Relaxed structures: bilayer HfTeSe

The layers stand free in vacuum.

The bilayer (2 Hf, 2 Se and 2 Te atoms), relaxed in r2SCAN+rVV10:
6
Lattice="3.8659 0 0 -1.9329 3.348 0 0 0 25.92" pbc="T T F"
Se 0 2.232 8.052
Hf 0 0 9.513
Te 1.933 1.116 11.341
Se 0 2.232 14.578
Hf 0 0 16.039
Te 1.933 1.116 17.868

One layer alone (1 Hf, 1 Se and 1 Te atoms), relaxed in r2SCAN+rVV10:
3
Lattice="3.8659 0 0 -1.9329 3.348 0 0 0 25.92" pbc="T T F"
Se 0 2.232 14.58
Hf 0 0 16.038
Te 1.933 1.116 17.867
